Relaxed point defects in MgAl2Te2S2 (R-3m)

Each is one defect in a periodic cell, named by the atoms that it adds and removes. Nearby atoms may have rearranged, and its site needn't be the most stable one. Unless it was free, the lattice is the bulk crystal's, which may come from another functional.

One S vacancy (Al14Mg7S13Te14, charge +2), loosely relaxed in r2SCAN+rVV10:
48
Lattice="-10.0413 3.4784 0 -2.0083 10.4353 0 -2.0083 -1.1595 -13.0613" pbc="T T T"
Mg -8.035 2.31 -13.05
Mg -3.973 2.275 -13.053
Mg -12.097 9.274 -13.055
Mg -11.813 2.447 -12.788
Mg -6.018 5.533 -12.798
Mg -8.247 9.411 -12.821
S -7.937 7.016 -11.868
S -3.981 -0.103 -11.801
S -12.033 6.964 -11.813
S -4.087 7.007 -11.782
S -5.995 3.306 -11.705
S -9.916 3.569 -11.657
S -10.178 10.497 -11.71
Al -7.983 6.96 -9.675
Al -4.003 6.89 -9.594
Al -12.008 6.952 -9.641
Al -6.034 10.441 -9.609
Al -5.993 3.422 -9.528
Al -9.909 3.523 -9.476
Al -10.055 10.452 -9.536
Te -8.02 9.248 -8.365
Te -3.944 2.303 -8.33
Te -6.031 5.774 -8.343
Te -9.996 5.867 -8.329
Te -12.049 9.241 -8.317
Te -3.983 9.263 -8.302
Te -7.977 2.289 -8.197
Al -4.074 9.291 -5.213
Te -6.256 10.577 -4.904
Te -9.904 3.592 -4.843
Te -4.066 6.767 -4.841
Te -2.033 3.496 -4.675
Te -8.069 6.988 -4.685
Te -10.087 10.451 -4.682
Te -6.064 3.502 -4.623
Al -4.026 2.342 -3.404
Al -10.096 5.826 -3.405
Al -6.105 5.829 -3.385
Al -2.034 5.829 -3.403
Al -8.066 9.28 -3.426
Al -10.088 12.737 -3.392
S -8.001 9.33 -1.258
S -3.993 2.257 -1.231
S -10.023 5.746 -1.235
S -6.001 5.814 -1.215
S -2.069 5.821 -1.231
S -10.112 12.772 -1.218
Mg -8.009 7.01 -0.005

One S vacancy (Al14Mg7S13Te14, charge +1, atomic moments summing to 0.4 μB), relaxed in r2SCAN+rVV10:
48
Lattice="-10.0413 3.4784 0 -2.0083 10.4353 0 -2.0083 -1.1595 -13.0613" pbc="T T T"
Mg -8.036 2.312 -13.059
Mg -10.023 5.859 -13.057
Mg -11.805 2.454 -12.811
Mg -6.034 5.512 -12.828
Mg -8.276 9.422 -12.844
S -4.013 -0.106 -11.877
S -7.942 7.022 -11.864
S -4.108 6.987 -11.854
S -12.041 6.969 -11.789
S -6.002 3.303 -11.69
S -9.902 3.576 -11.677
S -10.189 10.504 -11.691
Al -4.013 6.909 -9.668
Al -7.993 6.965 -9.672
Al -6.031 10.43 -9.69
Al -12.016 6.959 -9.62
Al -6.005 3.425 -9.514
Al -9.943 3.514 -9.503
Al -10.062 10.452 -9.518
Te -4.018 9.258 -8.455
Te -6.021 5.791 -8.361
Te -8.008 9.261 -8.376
Te -3.956 2.273 -8.347
Te -9.998 5.859 -8.328
Te -12.084 9.259 -8.323
Te -8.005 2.3 -8.2
Al -4 9.261 -5.263
Te -6.223 10.571 -4.831
Te -1.987 3.466 -4.651
Te -9.864 3.637 -4.723
Te -4.075 6.72 -4.731
Te -10.116 10.448 -4.654
Te -6.055 3.474 -4.611
Te -8.036 7.036 -4.641
Al -8.066 2.313 -3.383
Al -4.009 2.326 -3.413
Al -10.027 5.847 -3.369
Al -6.1 5.793 -3.369
Al -2.048 5.781 -3.396
Al -8.048 9.342 -3.416
S -4.01 2.281 -1.232
S -10.009 5.782 -1.195
S -6.023 5.811 -1.193
S -2.061 5.787 -1.218
S -8.019 9.338 -1.236
S -10.09 12.763 -1.204
Mg -1.976 3.441 -0.004
Mg -10.093 10.428 -0.004

One Te vacancy (Al14Mg7S14Te13, charge +2), loosely relaxed in r2SCAN+rVV10:
48
Lattice="-10.0413 3.4784 0 -2.0083 10.4353 0 -2.0083 -1.1595 -13.0613" pbc="T T T"
S -3.987 -0.011 -11.824
S -10.07 3.467 -11.808
S -8.03 6.946 -11.769
S -12.065 6.968 -11.771
S -4.011 6.989 -11.805
S -10.025 10.443 -11.769
S -6.03 3.476 -11.663
Al -4.478 0.294 -9.798
Al -9.514 3.762 -9.797
Al -3.989 6.349 -9.799
Al -11.994 6.911 -9.619
Al -7.979 6.999 -9.617
Al -10.064 10.414 -9.616
Al -6.01 3.456 -9.494
Te -10.003 5.793 -8.274
Te -12.04 9.241 -8.278
Te -7.987 9.29 -8.277
Te -8.079 2.275 -8.246
Te -3.942 2.279 -8.239
Te -5.992 5.83 -8.243
Te -10.07 3.489 -4.72
Te -6.04 3.494 -4.704
Te -2.028 3.497 -4.704
Te -8.046 6.969 -4.707
Te -4.034 6.974 -4.71
Te -10.063 10.44 -4.7
Te -6.04 10.45 -4.708
Al -8.061 2.332 -3.456
Al -10.064 5.806 -3.457
Al -4.04 2.329 -3.436
Al -6.041 5.809 -3.433
Al -2.042 5.81 -3.43
Al -8.051 9.286 -3.444
Al -4.043 9.285 -3.446
S -4.021 2.336 -1.253
S -10.045 5.814 -1.273
S -8.041 9.279 -1.262
S -4.032 9.274 -1.263
S -10.041 12.753 -1.271
S -6.023 5.794 -1.249
S -2.028 5.799 -1.246
Mg -10.046 3.486 -0.2
Mg -8.037 6.975 -0.055
Mg -10.031 10.433 -0.054
Mg -6.043 10.433 -0.059
Mg -6.015 3.475 -0.045
Mg -2.016 3.498 -0.047
Mg -4.035 6.95 -0.04

One Te vacancy (Al14Mg7S14Te13, charge -2), loosely relaxed in r2SCAN+rVV10:
48
Lattice="-10.0413 3.4784 0 -2.0083 10.4353 0 -2.0083 -1.1595 -13.0613" pbc="T T T"
Mg -12.007 2.316 -13.057
Mg -8 2.314 -12.996
Mg -3.962 2.26 -12.952
Mg -10.021 5.795 -13.023
Mg -5.984 5.799 -13.014
Mg -12.04 9.274 -12.994
Mg -7.946 9.264 -12.938
S -9.988 3.518 -11.853
S -3.873 -0.068 -11.758
S -5.992 3.443 -11.775
S -8.004 6.933 -11.768
S -12.039 6.982 -11.76
S -4.009 6.951 -11.828
S -10.006 10.414 -11.774
Al -10.57 3.614 -9.685
Al -4.385 7.386 -9.651
Al -6.081 3.331 -9.575
Al -8.049 6.982 -9.562
Al -12.184 7.083 -9.555
Al -5.153 9.96 -9.637
Al -10.043 10.443 -9.564
Te -3.986 2.085 -8.456
Te -12.262 9.505 -8.457
Te -8.29 2.386 -8.447
Te -6.081 5.679 -8.361
Te -7.918 9.316 -8.425
Te -10.12 5.951 -8.348
Te -10.052 3.486 -4.743
Te -6.017 3.475 -4.723
Te -2.031 3.489 -4.744
Te -8.026 6.972 -4.744
Te -4.021 6.969 -4.75
Te -10.044 10.432 -4.737
Te -6.035 10.445 -4.732
Al -8.044 2.316 -3.455
Al -10.054 5.821 -3.474
Al -6.031 5.803 -3.451
Al -4.038 9.277 -3.456
Al -4.015 2.315 -3.415
Al -2.023 5.804 -3.442
Al -8.044 9.274 -3.429
S -10.021 5.823 -1.316
S -5.983 5.8 -1.29
S -1.998 5.77 -1.281
S -8.011 9.275 -1.265
S -4.012 9.264 -1.302
S -10.004 12.742 -1.295
S -3.977 2.292 -1.249

One Te vacancy (Al14Mg7S14Te13, charge +1, atomic moments summing to 0.3 μB), relaxed in r2SCAN+rVV10:
48
Lattice="-10.0413 3.4784 0 -2.0083 10.4353 0 -2.0083 -1.1595 -13.0613" pbc="T T T"
S -3.987 -0.012 -11.829
S -10.054 3.463 -11.81
S -8.026 6.933 -11.759
S -12.05 6.954 -11.78
S -4.006 6.968 -11.797
S -10.026 10.437 -11.776
S -6.015 3.451 -11.699
Al -9.058 4.012 -9.981
Al -4.515 0.325 -9.81
Al -4.005 6.372 -9.768
Al -12.023 6.88 -9.617
Al -8.036 6.905 -9.587
Al -10.072 10.436 -9.612
Al -6.249 3.561 -9.52
Te -4.06 2.346 -8.314
Te -10.065 5.773 -8.263
Te -12.039 9.223 -8.292
Te -8.001 9.274 -8.332
Te -8.179 2.219 -8.217
Te -5.99 5.896 -8.203
Te -10.069 3.485 -4.708
Te -6.042 3.489 -4.706
Te -2.028 3.49 -4.699
Te -8.044 6.965 -4.711
Te -4.02 6.975 -4.708
Te -10.051 10.428 -4.687
Te -6.027 10.442 -4.697
Al -8.059 2.324 -3.451
Al -10.06 5.801 -3.456
Al -4.042 2.327 -3.431
Al -6.032 5.808 -3.45
Al -2.034 5.803 -3.424
Al -8.04 9.276 -3.434
Al -4.035 9.279 -3.425
S -4.032 2.332 -1.254
S -10.046 5.798 -1.28
S -6.006 5.801 -1.276
S -8.029 9.253 -1.258
S -10.042 12.733 -1.273
S -2.02 5.792 -1.246
S -4.016 9.269 -1.246
Mg -10.014 3.483 -0.131
Mg -6.04 3.497 -0.027
Mg -2.004 3.485 -0.03
Mg -8.025 6.922 -0.029
Mg -4.035 6.928 -0.011
Mg -10.016 10.413 -0.027
Mg -6.042 10.427 -0.034

One Te vacancy (Al14Mg7S14Te13, charge -1, atomic moments summing to 0.4 μB), loosely relaxed in r2SCAN+rVV10:
48
Lattice="-10.0413 3.4784 0 -2.0083 10.4353 0 -2.0083 -1.1595 -13.0613" pbc="T T T"
Mg -8.01 2.307 -13.021
Mg -3.981 2.29 -12.996
Mg -10.04 5.797 -13.034
Mg -6.01 5.799 -13.031
Mg -12.036 9.282 -13.023
Mg -7.977 9.258 -12.99
S -3.912 -0.053 -11.776
S -10.041 3.494 -11.814
S -6.008 3.452 -11.783
S -8.027 6.928 -11.773
S -12.055 6.993 -11.768
S -4.018 6.984 -11.819
S -10.002 10.421 -11.782
Al -10.489 3.507 -9.653
Al -4.234 7.367 -9.656
Al -6.053 3.375 -9.598
Al -8.05 6.924 -9.581
Al -12.164 7.079 -9.578
Al -5.365 10.037 -9.64
Al -9.986 10.454 -9.59
Te -3.977 2.111 -8.431
Te -8.229 2.377 -8.414
Te -6.002 5.745 -8.372
Te -10.139 5.877 -8.355
Te -7.874 9.27 -8.416
Te -12.177 9.491 -8.429
Te -10.054 3.484 -4.721
Te -6.021 3.479 -4.717
Te -2.025 3.5 -4.728
Te -8.031 6.967 -4.733
Te -4.027 6.964 -4.729
Te -10.044 10.43 -4.722
Te -6.035 10.444 -4.722
Al -8.039 2.315 -3.45
Al -10.056 5.82 -3.464
Al -4.015 2.319 -3.422
Al -6.039 5.799 -3.438
Al -2.024 5.811 -3.432
Al -8.043 9.273 -3.43
Al -4.041 9.274 -3.449
S -3.984 2.299 -1.254
S -10.03 5.824 -1.3
S -6.012 5.79 -1.27
S -2.006 5.795 -1.265
S -8.02 9.273 -1.263
S -4.023 9.26 -1.29
S -10.016 12.75 -1.284
Mg -10.028 3.485 -0.037

One Al vacancy (Al13Mg7S14Te14, charge -3), relaxed in r2SCAN+rVV10:
48
Lattice="-10.0413 3.4784 0 -2.0083 10.4353 0 -2.0083 -1.1595 -13.0613" pbc="T T T"
S -10.058 3.452 -11.784
S -6.025 3.515 -11.792
S -12.041 6.959 -11.779
S -9.994 10.42 -11.795
S -4.013 0.065 -11.727
S -8.079 6.925 -11.742
S -3.955 6.923 -11.729
Al -10.023 3.461 -9.627
Al -6 3.477 -9.636
Al -8.024 6.94 -9.593
Al -3.982 6.942 -9.579
Al -12.025 6.95 -9.617
Al -10.011 10.417 -9.639
Al -5.994 10.444 -9.577
Te -8.009 2.299 -8.348
Te -4.002 2.338 -8.305
Te -10.041 5.77 -8.311
Te -6.011 5.78 -8.311
Te -12.011 9.257 -8.307
Te -8.018 9.265 -8.315
Te -3.992 9.263 -8.299
Te -10.12 3.462 -4.676
Te -2.012 3.488 -4.655
Te -8.053 6.986 -4.655
Te -4.043 7.024 -4.687
Te -10.077 10.441 -4.656
Te -6.004 10.432 -4.708
Te -6.055 3.488 -4.643
Al -4.04 2.229 -3.484
Al -8.154 2.373 -3.468
Al -10.06 5.706 -3.46
Al -5.964 5.858 -3.477
Al -2.133 5.856 -3.465
Al -7.966 9.35 -3.475
S -4.022 2.323 -1.278
S -10.039 5.807 -1.257
S -6.029 5.793 -1.271
S -2.011 5.794 -1.263
S -8.04 9.281 -1.271
S -4.012 9.28 -1.278
S -10.039 12.758 -1.264
Mg -6.021 3.478 -0.06
Mg -2.022 3.487 -0.054
Mg -8.028 6.944 -0.055
Mg -4.014 7.125 -0.14
Mg -10.026 10.444 -0.056
Mg -5.88 10.355 -0.142
Mg -2.151 10.354 -0.13

One Al vacancy (Al13Mg7S14Te14, charge -2, atomic moments summing to 0.6 μB), loosely relaxed in r2SCAN+rVV10:
48
Lattice="-10.0413 3.4784 0 -2.0083 10.4353 0 -2.0083 -1.1595 -13.0613" pbc="T T T"
S -4.008 0.017 -11.771
S -10.058 3.454 -11.789
S -6.019 3.492 -11.795
S -8.06 6.924 -11.769
S -12.034 6.955 -11.78
S -9.999 10.414 -11.799
S -3.96 6.929 -11.742
Al -10.018 3.464 -9.631
Al -5.999 3.468 -9.636
Al -12.016 6.945 -9.616
Al -8.015 6.937 -9.613
Al -3.98 6.942 -9.591
Al -10.012 10.424 -9.64
Al -5.989 10.417 -9.614
Te -8.009 2.302 -8.351
Te -3.999 2.308 -8.341
Te -10.025 5.774 -8.325
Te -6.007 5.778 -8.327
Te -12.012 9.26 -8.321
Te -8.014 9.26 -8.34
Te -3.988 9.261 -8.32
Te -10.141 3.531 -4.687
Te -6.044 3.455 -4.669
Te -2.061 3.569 -4.665
Te -8.062 6.967 -4.675
Te -5.988 10.402 -4.727
Te -10.077 10.472 -4.671
Te -4.102 7.162 -4.558
Al -4.006 2.234 -3.453
Al -8.178 2.399 -3.456
Al -10.085 5.776 -3.455
Al -7.984 9.313 -3.465
Al -6.01 5.812 -3.447
Al -2.114 5.918 -3.413
S -4.015 2.302 -1.268
S -10.045 5.815 -1.265
S -6.033 5.765 -1.26
S -3.987 9.235 -1.325
S -8.035 9.273 -1.277
S -10.036 12.758 -1.271
S -1.997 5.795 -1.237
Mg -4.005 7.097 -0.108
Mg -5.883 10.334 -0.146
Mg -2.129 10.343 -0.133
Mg -6.025 3.467 -0.02
Mg -2.014 3.476 -0.024
Mg -8.032 6.933 -0.033
Mg -10.018 10.448 -0.022

One interstitial S atom (Al14Mg7S15Te14, charge -2), relaxed in r2SCAN+rVV10:
50
Lattice="-10.0413 3.4784 0 -2.0083 10.4353 0 -2.0083 -1.1595 -13.0613" pbc="T T T"
Mg -11.857 9.21 -13.057
Mg -8.032 2.306 -13.026
Mg -6.039 5.883 -12.881
Mg -7.903 9.241 -12.839
Mg -4.125 9.175 -12.818
S -4.029 0.407 -11.813
S -6.087 3.572 -11.751
S -3.688 6.721 -11.811
S -8.336 6.752 -11.821
S -12.036 6.95 -11.804
S -10.112 3.36 -11.747
S -9.911 10.421 -11.745
S -5.984 8.149 -10.607
Al -7.801 7.069 -9.673
Al -4.19 7.079 -9.657
Al -6 10.235 -9.654
Al -10.051 3.518 -9.558
Al -5.963 3.476 -9.564
Al -12.031 6.962 -9.62
Al -10.049 10.397 -9.554
Te -3.974 2.247 -8.386
Te -8.02 2.319 -8.37
Te -9.972 5.867 -8.406
Te -12.129 9.289 -8.388
Te -6.006 5.682 -8.172
Te -8.11 9.328 -8.175
Te -3.904 9.343 -8.143
Te -10.061 3.471 -4.662
Te -6.048 3.472 -4.731
Te -2.03 3.483 -4.743
Te -8.055 6.961 -4.73
Te -4.056 6.992 -4.673
Te -6.015 10.445 -4.671
Te -10.07 10.454 -4.717
Al -2.041 5.79 -3.454
Al -8.035 2.32 -3.398
Al -4.047 2.346 -3.424
Al -10.066 5.814 -3.44
Al -6.07 5.778 -3.429
Al -8.067 9.283 -3.449
Al -4.037 9.288 -3.344
S -4.029 2.352 -1.27
S -10.115 5.776 -1.289
S -6.054 5.761 -1.273
S -2.012 5.87 -1.301
S -7.98 9.222 -1.298
S -4.021 9.272 -1.164
S -10.013 12.739 -1.246
Mg -2.048 3.67 -0.011
Mg -8.163 6.819 -0.004

One interstitial Te atom (Al14Mg7S14Te15, charge -2), loosely relaxed in r2SCAN+rVV10:
50
Lattice="-10.0413 3.4784 0 -2.0083 10.4353 0 -2.0083 -1.1595 -13.0613" pbc="T T T"
Mg -7.969 2.231 -13.04
Mg -10.155 5.518 -13.027
Mg -4.321 2.516 -12.913
S -3.823 6.596 -12.003
S -6.24 3.852 -11.904
S -8.268 6.807 -11.909
S -10.1 10.249 -11.919
S -10.004 3.256 -11.77
S -12.172 6.695 -11.778
Te -5.783 9.135 -11.22
S -5.487 1.277 -10.644
Al -4.082 7.257 -9.885
Al -7.78 7.153 -9.779
Al -9.559 10.656 -9.801
Al -5.864 3.359 -9.738
Al -9.985 3.51 -9.573
Al -11.975 7.102 -9.6
Al -4.065 0.232 -9.172
Te -11.932 9.532 -8.671
Te -5.891 5.843 -8.542
Te -9.89 5.908 -8.505
Te -7.941 2.43 -8.325
Te -8.065 9.208 -8.093
Te -3.851 9.364 -8.119
Te -3.813 2.648 -8.017
Te -4.035 6.83 -4.865
Te -10.012 3.416 -4.753
Te -5.956 3.378 -4.755
Te -8.078 6.822 -4.776
Te -10.059 10.346 -4.848
Te -1.947 3.331 -4.695
Te -6.04 10.373 -4.736
Al -2.021 5.697 -3.565
Al -4.011 9.132 -3.581
Al -8.085 9.16 -3.553
Al -10.011 12.65 -3.553
Al -6.047 5.71 -3.526
Al -3.979 2.238 -3.392
Al -10.022 5.666 -3.341
S -6.083 5.699 -1.376
S -2.045 5.74 -1.414
S -8.083 9.043 -1.392
S -4.02 9.241 -1.416
S -9.87 12.571 -1.404
S -3.942 2.19 -1.209
S -10.135 5.564 -1.182
Mg -4.081 7.07 -0.12
Mg -11.808 13.56 -0.135
Mg -9.975 10.127 -0.042
Mg -6.152 10.224 -0.049

One interstitial Te atom (Al14Mg7S14Te15, charge -1, atomic moments summing to 0.6 μB), loosely relaxed in r2SCAN+rVV10:
50
Lattice="-10.0413 3.4784 0 -2.0083 10.4353 0 -2.0083 -1.1595 -13.0613" pbc="T T T"
Mg -4.271 2.485 -12.993
Mg -10.188 5.592 -13.045
S -6.201 3.783 -11.883
S -8.279 6.81 -11.911
S -3.95 6.798 -11.86
S -10.137 10.29 -11.909
S -10.021 3.315 -11.818
S -12.19 6.794 -11.772
Te -5.884 9.229 -11.377
S -5.358 1.154 -10.705
Al -7.77 7.099 -9.784
Al -9.477 10.598 -9.823
Al -5.785 3.311 -9.735
Al -3.837 6.993 -9.651
Al -9.913 3.461 -9.629
Al -11.923 7.002 -9.588
Al -3.979 0.15 -9.129
Te -9.843 5.819 -8.489
Te -5.874 5.785 -8.52
Te -11.776 9.379 -8.533
Te -7.874 2.356 -8.376
Te -3.79 9.265 -8.205
Te -7.995 9.163 -8.106
Te -3.778 2.574 -8.008
Te -4.043 6.845 -4.853
Te -10.037 3.45 -4.753
Te -5.992 3.395 -4.76
Te -8.089 6.842 -4.764
Te -10.082 10.37 -4.835
Te -1.979 3.398 -4.679
Te -6.057 10.389 -4.732
Al -4.028 9.15 -3.588
Al -8.103 9.181 -3.551
Al -10.039 12.672 -3.552
Al -6.057 5.723 -3.524
Al -2.036 5.752 -3.516
Al -4.007 2.262 -3.412
Al -10.059 5.711 -3.367
S -6.11 5.708 -1.368
S -2.083 5.812 -1.353
S -8.17 9.082 -1.385
S -4.037 9.227 -1.421
S -9.938 12.601 -1.39
S -3.984 2.199 -1.229
S -10.198 5.661 -1.194
Mg -11.84 13.719 -0.218
Mg -4.155 7.037 -0.114
Mg -6.236 10.22 -0.139
Mg -5.989 3.41 0.001
Mg -10.067 10.252 -0.025

One interstitial Al atom (Al15Mg7S14Te14, charge +3), relaxed in r2SCAN+rVV10:
50
Lattice="-10.0413 3.4784 0 -2.0083 10.4353 0 -2.0083 -1.1595 -13.0613" pbc="T T T"
S -4.017 0.026 -11.77
S -10.052 3.47 -11.769
S -12.032 6.956 -11.767
S -10.041 10.44 -11.728
S -6.021 3.587 -11.621
S -7.908 6.897 -11.635
S -4.096 6.898 -11.634
Al -6.003 5.79 -11.167
Al -10.017 3.488 -9.591
Al -12.04 6.944 -9.588
Al -5.983 10.423 -9.593
Al -10.017 10.43 -9.549
Al -6.01 3.308 -9.414
Al -8.143 7.045 -9.428
Al -3.833 7.026 -9.428
Te -5.999 5.796 -8.355
Te -10.068 5.771 -8.26
Te -8.082 2.29 -8.242
Te -3.954 2.274 -8.249
Te -11.98 9.22 -8.232
Te -7.993 9.337 -8.245
Te -3.99 9.314 -8.249
Te -10.015 3.499 -4.756
Te -8.068 7.025 -4.76
Te -6.075 3.47 -4.709
Te -2.052 3.463 -4.75
Te -10.013 10.448 -4.696
Te -6.067 10.509 -4.704
Te -4.04 6.983 -4.575
Al -1.922 5.738 -3.498
Al -10.063 5.818 -3.508
Al -6.179 5.762 -3.5
Al -4.031 9.441 -3.509
Al -4.058 2.379 -3.402
Al -8.017 9.291 -3.398
Al -10.093 12.744 -3.404
Mg -4.04 6.988 -1.475
S -10.05 5.814 -1.323
S -6.121 5.757 -1.295
S -1.944 5.772 -1.292
S -4.032 9.403 -1.302
S -4.046 2.448 -1.212
S -7.939 9.247 -1.209
S -10.136 12.695 -1.214
Mg -6.153 3.416 -0.026
Mg -1.931 3.453 -0.026
Mg -10.052 3.583 -0.034
Mg -8.114 6.911 -0.032
Mg -9.934 10.373 -0.022
Mg -6.029 10.593 -0.033

One interstitial Al atom (Al15Mg7S14Te14, charge +2, atomic moments summing to 0.4 μB), relaxed in r2SCAN+rVV10:
50
Lattice="-10.0413 3.4784 0 -2.0083 10.4353 0 -2.0083 -1.1595 -13.0613" pbc="T T T"
Mg -12.05 2.399 -13.055
Mg -10.106 5.773 -13.055
Mg -8.126 2.278 -13.043
Mg -3.966 2.295 -13.05
Mg -11.973 9.234 -13.04
Mg -8.034 9.383 -13.041
Al -6.014 5.803 -11.909
S -4.012 0.015 -11.751
S -10.044 3.481 -11.751
S -12.042 6.961 -11.751
S -10.04 10.441 -11.723
S -6.027 3.544 -11.585
S -7.969 6.942 -11.588
S -4.051 6.932 -11.593
Al -10.014 3.48 -9.568
Al -12.031 6.954 -9.568
Al -5.99 10.425 -9.568
Al -10.018 10.434 -9.542
Al -6.008 3.446 -9.374
Al -8.026 6.981 -9.379
Al -3.951 6.963 -9.382
Te -3.964 2.289 -8.259
Te -10.054 5.776 -8.267
Te -8.063 2.294 -8.244
Te -5.996 5.797 -8.163
Te -11.987 9.235 -8.234
Te -8.004 9.329 -8.247
Te -3.991 9.303 -8.247
Te -8.097 7.036 -4.755
Te -6.066 3.449 -4.714
Te -2.053 3.441 -4.746
Te -9.998 3.508 -4.747
Te -10.006 10.461 -4.707
Te -6.08 10.505 -4.714
Te -4.037 6.982 -4.568
Al -6.203 5.749 -3.522
Al -1.899 5.722 -3.515
Al -10.066 5.817 -3.468
Al -4.03 9.46 -3.519
Al -4.057 2.366 -3.386
Al -8.024 9.296 -3.386
Al -10.085 12.745 -3.387
Mg -4.034 6.975 -1.548
S -6.159 5.737 -1.333
S -1.902 5.737 -1.327
S -10.051 5.812 -1.288
S -4.026 9.433 -1.329
S -4.046 2.417 -1.201
S -7.958 9.258 -1.202
S -10.116 12.704 -1.203

S in place of one Mg atom (Al14Mg6S15Te14, charge +2), relaxed in r2SCAN+rVV10:
49
Lattice="-10.0413 3.4784 0 -2.0083 10.4353 0 -2.0083 -1.1595 -13.0613" pbc="T T T"
S -4.01 9.238 -12.95
S -3.862 -0.107 -11.808
S -10.184 3.38 -11.801
S -6.022 3.453 -11.792
S -8.03 6.919 -11.817
S -12.064 6.967 -11.817
S -4.005 7.125 -11.812
S -10.004 10.421 -11.814
Al -10.069 3.431 -9.567
Al -5.998 3.465 -9.615
Al -12.031 6.949 -9.638
Al -8.001 6.931 -9.638
Al -3.981 7.014 -9.571
Al -10.001 10.425 -9.634
Al -5.95 10.383 -9.571
Te -8.019 2.304 -8.363
Te -3.996 2.289 -8.37
Te -10.024 5.781 -8.382
Te -5.99 5.79 -8.371
Te -8.008 9.246 -8.37
Te -12.022 9.27 -8.376
Te -3.998 9.259 -8.233
Te -10.057 3.498 -4.737
Te -6.048 3.48 -4.676
Te -2.027 3.495 -4.673
Te -8.063 6.952 -4.712
Te -4.046 6.974 -4.663
Te -6.023 10.445 -4.697
Te -10.073 10.471 -4.7
Al -8.059 9.282 -3.489
Al -8.09 2.349 -3.436
Al -4.037 2.32 -3.422
Al -10.068 5.782 -3.438
Al -6.07 5.801 -3.429
Al -2.03 5.817 -3.422
Al -4.006 9.306 -3.44
S -8.024 9.269 -1.308
S -3.993 2.278 -1.239
S -10.052 5.71 -1.221
S -6.084 5.759 -1.246
S -2.004 5.823 -1.237
S -3.934 9.286 -1.221
S -10.12 12.779 -1.21
Mg -5.972 3.435 -0.016
Mg -2.015 3.519 -0.04
Mg -4.084 6.878 -0.042
Mg -8.047 7.001 -0.036
Mg -9.977 10.393 -0.035
Mg -6.05 10.383 -0.022

S in place of one Mg atom (Al14Mg6S15Te14, charge -2), relaxed in r2SCAN+rVV10:
49
Lattice="-10.0413 3.4784 0 -2.0083 10.4353 0 -2.0083 -1.1595 -13.0613" pbc="T T T"
Mg -6.025 5.905 -13.059
S -6.027 3.524 -11.876
S -11.979 6.909 -11.829
S -8.04 6.989 -11.813
S -10.088 10.416 -11.826
S -4.715 0.444 -11.749
S -9.771 3.53 -11.735
S -3.931 6.631 -11.715
S -5.006 9.663 -11.585
Al -5.826 3.392 -9.722
Al -11.858 6.87 -9.671
Al -7.872 6.858 -9.659
Al -9.848 10.335 -9.672
Al -9.834 3.376 -9.609
Al -3.819 6.849 -9.593
Al -5.731 10.257 -9.634
Te -7.79 2.206 -8.389
Te -3.821 2.214 -8.427
Te -9.879 5.708 -8.35
Te -5.874 5.684 -8.369
Te -7.831 9.171 -8.391
Te -11.831 9.151 -8.346
Te -3.726 9.116 -8.187
Te -6.131 3.539 -4.811
Te -2.057 3.523 -4.795
Te -8.102 6.991 -4.753
Te -10.099 10.477 -4.78
Te -6.094 10.469 -4.789
Te -10.104 3.528 -4.666
Te -4.089 7.006 -4.749
Al -4.118 2.382 -3.577
Al -6.095 5.832 -3.481
Al -2.073 5.835 -3.513
Al -8.105 9.314 -3.491
Al -8.074 2.336 -3.421
Al -10.123 5.865 -3.41
Al -4.119 9.317 -3.417
S -4.084 2.384 -1.424
S -2.055 5.879 -1.351
S -6.035 5.802 -1.323
S -10.112 5.93 -1.281
S -8.085 9.248 -1.329
S -4.182 9.291 -1.286
S -9.976 12.693 -1.301
Mg -2.033 3.593 -0.153
Mg -6.065 3.462 -0.066
Mg -6.137 10.467 -0.146
Mg -8.048 6.863 -0.003
Mg -10.042 10.438 -0.039

S in place of one Mg atom (Al14Mg6S15Te14, charge +1, atomic moments summing to 0.7 μB), loosely relaxed in r2SCAN+rVV10:
49
Lattice="-10.0413 3.4784 0 -2.0083 10.4353 0 -2.0083 -1.1595 -13.0613" pbc="T T T"
S -4.218 9.125 -12.392
S -5.967 3.464 -11.832
S -8.074 6.914 -11.797
S -12.074 7.046 -11.81
S -9.962 10.404 -11.788
S -3.912 -0.286 -11.701
S -9.829 3.579 -11.671
S -4.206 7.133 -11.703
Al -5.96 3.462 -9.659
Al -7.994 6.936 -9.627
Al -11.974 6.974 -9.644
Al -9.948 10.441 -9.618
Al -9.887 3.523 -9.5
Al -3.97 7.022 -9.453
Al -5.898 10.373 -9.452
Te -3.942 2.324 -8.378
Te -7.907 2.297 -8.29
Te -5.984 5.767 -8.342
Te -9.995 5.851 -8.279
Te -7.972 9.244 -8.318
Te -11.972 9.287 -8.348
Te -3.872 9.311 -8.209
Te -8.091 6.931 -4.755
Te -4.065 6.941 -4.791
Te -10.093 10.454 -4.76
Te -6.067 10.466 -4.784
Te -6.059 3.451 -4.72
Te -2.041 3.484 -4.711
Te -10.06 3.488 -4.644
Al -6.072 5.785 -3.504
Al -2.058 5.826 -3.491
Al -8.072 9.269 -3.548
Al -4.097 9.253 -3.509
Al -4.041 2.314 -3.444
Al -10.087 5.824 -3.386
Al -10.058 12.736 -3.389
S -4.278 9.116 -1.361
S -8.068 9.209 -1.366
S -3.945 2.269 -1.258
S -6.127 5.699 -1.325
S -2.055 5.947 -1.305
S -10.09 5.894 -1.223
S -9.958 12.679 -1.226
Mg -1.978 3.666 -0.212
Mg -4.228 6.875 -0.171
Mg -6.139 10.318 -0.155
Mg -9.916 10.411 -0.178
Mg -5.989 3.41 -0.049
Mg -8.084 6.948 -0.046
